Relaxed structures from a DFT study of these cases:
- an inhibitor layer of 1-hexyne (bound by BuCCH + OH* → C6H9* + H2O) on amorphous HfO2 with 6.7 OH per nm²
- a full inhibitor layer of 1-hexyne (bound by BuCCH + OH* → C6H9* + H2O) on amorphous HfO2 with 6.7 OH per nm²

They can include metastable forms and reference structures, such as a clean host or a free molecule. Learned potentials proposed many of the starting structures, and made any amorphous part.

A slab (C30H54Hf28O58), relaxed in r2SCAN+rVV10 with the first 49 atoms held:
170
Lattice="11.0452 0 0 -0.3012 10.8186 0 0 0 35" pbc="T T F"
H 3.936 6.808 6
O 4.147 7.473 6.655
H 0.503 1.544 7.021
H 2.618 3.776 7.005
O 1.034 0.885 7.479
O 1.971 3.436 7.627
H 6.892 8.544 7.691
O 1.544 9.102 7.869
O 9.528 8.735 8.066
Hf 3.057 7.979 8.209
H 4.377 10.627 8.22
O 2.018 6.307 8.3
O 4.565 9.685 8.311
O 6.901 8.257 8.61
Hf -0.088 9.996 8.559
O 10.165 4.413 8.75
Hf 2.333 1.742 8.914
O 4.261 1.958 8.916
Hf 1.026 4.792 8.981
H 6.879 6.044 8.958
O 9.872 0.572 9.287
O 6.962 5.309 9.578
O 7.571 2.533 9.751
Hf 8.725 8.243 9.782
O 1.72 0.124 9.932
Hf 5.617 9.168 10.042
O 1.548 3.061 10.13
Hf 8.717 4.309 10.109
O 3.958 7.954 10.117
Hf 5.618 2.347 10.356
O 9.403 6.454 10.389
O 10.53 9.066 10.431
O 5.564 0.263 10.567
Hf 8.797 1.012 10.78
O 7.66 9.826 10.836
O 0.983 5.385 10.872
O 5.046 4.194 10.951
O 6.887 7.56 10.973
O 9.74 2.813 11.216
Hf 6.206 5.764 11.69
O 1.466 8.172 11.661
Hf 0.733 10.249 11.7
Hf -0.152 6.857 11.828
Hf 0.517 3.438 11.92
O 7.726 4.499 11.956
O 4.279 2.079 12.061
O 6.846 1.814 12.203
Hf 3.387 7.977 12.179
O 5.192 9.052 12.168
O 9.98 0.178 12.252
O 1.007 1.497 12.347
O 4.183 6.123 12.36
O 2.802 10.185 12.545
Hf 5.14 0.291 12.639
O 10.287 5.031 12.6
Hf 7.379 8.709 12.743
Hf 4.052 3.944 12.822
O 9.397 8.104 12.779
O 2.082 4.033 13.167
O 6.752 6.899 13.47
O 6.682 10.471 13.496
Hf 7.483 3.165 13.58
O 5.804 4.333 13.632
O 0.44 9.909 13.723
O 0.37 6.874 13.906
Hf 10.8 1.071 13.984
O 8.867 1.753 14.234
O -0.032 3.155 14.228
O 2.977 8.101 14.233
O 4.44 0.103 14.566
Hf 10.239 5.151 14.587
Hf 10.14 8.613 14.742
O 3.881 2.799 14.84
O 8.282 4.719 14.829
O 7.935 8.775 14.837
Hf 2.239 10.078 14.764
O 6.55 1.933 15.032
Hf 7.915 0.172 15.137
O 1.595 1.215 15.063
Hf 1.899 3.358 15.127
H 5.727 4.953 15.057
O 3.196 5.21 15.272
Hf 7.458 6.69 15.353
Hf 1.88 6.839 15.382
O 9.625 10.544 15.389
O 9.473 6.843 15.606
O 0.758 5.053 15.824
O 5.837 5.453 15.939
O 0.922 8.611 15.855
Hf 4.898 1.492 15.959
O 6.551 0.054 16.685
H 9.755 2.264 16.674
C 3.064 10.488 16.927
Hf 4.154 5.03 17.053
O 3.017 6.84 17.14
H 6.106 9.987 17.065
H 0.401 0.988 17.272
H 8.406 3.217 17.26
C 6.88 7.709 17.269
C 2.548 3.394 17.442
C 9.137 2.462 17.553
C 1.793 2.467 17.74
C 5.359 3.012 17.673
H 8.582 1.547 17.794
H 3.019 7.361 17.947
C 3.562 10.715 18.029
C 0.912 1.389 18.153
C 6.781 8.166 18.401
H 1.524 0.561 18.512
H 10.565 3.794 18.463
C 9.993 2.899 18.735
C 5.925 3.391 18.698
H 8.221 4.816 18.751
C 10.946 1.818 19.217
C 4.206 5.686 19.213
H 5.442 0.375 19.305
H 6.928 5.857 19.279
C 4.383 0.098 19.375
H 10.377 0.928 19.506
H 7.321 10.662 19.485
H 3.558 2.074 19.645
H 9.354 3.183 19.573
C 7.562 5.03 19.596
H 10.256 5.897 19.812
C 6.705 8.61 19.779
C 6.667 3.815 19.866
H 9.13 7.239 19.865
H 8.634 9.572 19.88
H 4.045 9.954 19.898
H 5.666 8.838 20.03
H 0.436 2.164 20.107
C 7.593 9.812 20.122
C 3.651 1.149 20.217
H 7.279 2.963 20.193
H 2.636 0.8 20.438
C 3.995 5.986 20.383
C 9.513 6.393 20.44
H 6.975 7.77 20.431
H 5.969 4.044 20.678
C 8.392 5.427 20.81
H 5.412 1.736 21.287
H 8.823 4.534 21.279
H 10.024 6.781 21.323
H 8.416 1.43 21.371
C 4.386 1.428 21.519
H 2.937 8.251 21.528
H 7.735 5.873 21.568
C 7.466 10.191 21.591
H 3.605 3.425 21.746
H 9.702 0.323 21.835
C 3.734 6.262 21.787
H 6.417 10.42 21.81
C 8.644 0.553 21.982
H 4.639 8.214 21.965
H 4.468 0.506 22.103
H 2.782 5.79 22.065
C 3.67 7.746 22.167
H 7.723 9.32 22.207
C 3.696 2.51 22.336
H 4.497 5.773 22.408
H 2.687 2.201 22.622
H 8.504 0.831 23.028
H 4.245 2.743 23.25
H 2.595 9.98 23.455
C 3.301 7.936 23.633
H 2.317 7.49 23.815
H 4.283 9.843 23.944
C 3.293 9.396 24.061
H 4.008 7.376 24.255
H 2.999 9.508 25.106
